Relaxed surfaces of FAg5 (P-3m1)

Miller indices refer to the conventional cell with roughly a = 2.9 Å, c = 12.9 Å. A slab's termination, or an adsorbate's site, needn't be the most stable one. Unless it was free, the lattice is the bulk crystal's, which may come from another functional.

A (0001) slab (10 Ag and 2 F atoms), relaxed in r2SCAN:
12
Lattice="2.9385 0 0 0 5.0897 0 0 0 27.2361" pbc="T T F"
F 0 0.078 7.554
Ag 1.469 4.117 8.942
Ag 0 1.728 8.987
Ag 1.469 0.828 11.291
Ag 0 3.366 11.253
Ag 1.469 2.557 13.628
Ag 0 5.077 13.608
Ag 0 1.717 15.945
Ag 1.469 4.268 15.983
Ag 1.469 0.817 18.249
Ag 0 3.518 18.294
F 1.469 2.467 19.682

A (0001) slab with H added as an adsorbate (20 Ag, 4 F and 1 H atoms), relaxed in r2SCAN with the first 18 atoms held:
25
Lattice="2.9385 5.0897 0 -2.9385 5.0897 0 0 0 27.2361" pbc="T T F"
F 0 0.078 6.304
F 0 5.168 6.304
Ag 0 1.728 7.737
Ag -1.469 4.117 7.692
Ag 1.469 4.117 7.692
Ag 0 6.817 7.737
Ag 0 3.366 10.003
Ag -1.469 5.918 10.041
Ag 1.469 5.918 10.041
Ag 0 8.456 10.003
Ag -1.469 2.557 12.378
Ag 1.469 2.557 12.378
Ag 0 5.077 12.358
Ag 0 10.167 12.358
Ag 0 1.717 14.695
Ag -1.469 4.268 14.733
Ag 1.469 4.268 14.733
Ag 0 6.806 14.695
Ag 0 3.482 17.03
Ag -1.43 5.926 17.034
Ag 1.43 5.926 17.034
Ag 0 8.555 17.058
H 0 0.051 17.761
F -1.442 2.501 18.476
F 1.442 2.501 18.476

A (0001) slab with H added as an adsorbate (20 Ag, 4 F and 1 H atoms), relaxed in r2SCAN with the first 18 atoms held:
25
Lattice="2.9385 5.0897 0 -2.9385 5.0897 0 0 0 27.2361" pbc="T T F"
F 0 0.078 6.304
F 0 5.168 6.304
Ag 0 1.728 7.737
Ag -1.469 4.117 7.692
Ag 1.469 4.117 7.692
Ag 0 6.817 7.737
Ag 0 3.366 10.003
Ag -1.469 5.918 10.041
Ag 1.469 5.918 10.041
Ag 0 8.456 10.003
Ag -1.469 2.557 12.378
Ag 1.469 2.557 12.378
Ag 0 5.077 12.358
Ag 0 10.167 12.358
Ag 0 1.717 14.695
Ag -1.469 4.268 14.733
Ag 1.469 4.268 14.733
Ag 0 6.806 14.695
Ag 0.067 3.434 17
Ag -1.469 5.989 17.027
Ag 1.469 5.966 17.038
Ag -0.067 8.524 17
F -1.469 2.934 18.696
H -1.469 4.226 19.193
F -1.469 5.218 19.297

A (0001) slab with CO added as an adsorbate (20 Ag, 1 C, 4 F and 1 O atoms), relaxed in r2SCAN with the first 18 atoms held:
26
Lattice="2.9385 5.0897 0 -2.9385 5.0897 0 0 0 27.2361" pbc="T T F"
F 0 0.078 6.304
F 0 5.168 6.304
Ag 0 1.728 7.737
Ag -1.469 4.117 7.692
Ag 1.469 4.117 7.692
Ag 0 6.817 7.737
Ag 0 3.366 10.003
Ag -1.469 5.918 10.041
Ag 1.469 5.918 10.041
Ag 0 8.456 10.003
Ag -1.469 2.557 12.378
Ag 1.469 2.557 12.378
Ag 0 5.077 12.358
Ag 0 10.167 12.358
Ag 0 1.717 14.695
Ag -1.469 4.268 14.733
Ag 1.469 4.268 14.733
Ag 0 6.806 14.695
Ag 0.017 3.426 16.993
Ag 1.469 5.961 17
Ag -0.017 8.515 16.993
Ag -1.469 5.972 17.055
F -1.469 2.593 18.52
F 1.469 4.27 18.568
C -1.469 5.962 19.282
O -1.469 5.959 20.402

A (0001) slab (20 Ag and 4 F atoms), relaxed in r2SCAN with the first 18 atoms held:
24
Lattice="2.9385 5.0897 0 -2.9385 5.0897 0 0 0 27.2361" pbc="T T F"
F 0 0.078 6.304
F 0 5.168 6.304
Ag 0 1.728 7.737
Ag -1.469 4.117 7.692
Ag 1.469 4.117 7.692
Ag 0 6.817 7.737
Ag 0 3.366 10.003
Ag -1.469 5.918 10.041
Ag 1.469 5.918 10.041
Ag 0 8.456 10.003
Ag -1.469 2.557 12.378
Ag 1.469 2.557 12.378
Ag 0 5.077 12.358
Ag 0 10.167 12.358
Ag 0 1.717 14.695
Ag -1.469 4.268 14.733
Ag 1.469 4.268 14.733
Ag 0 6.806 14.695
Ag -0.018 3.419 17.01
Ag -1.469 5.956 17.016
Ag 1.469 5.967 16.998
Ag 0.017 8.508 17.01
F 1.467 2.586 18.489
F -1.472 4.269 18.535
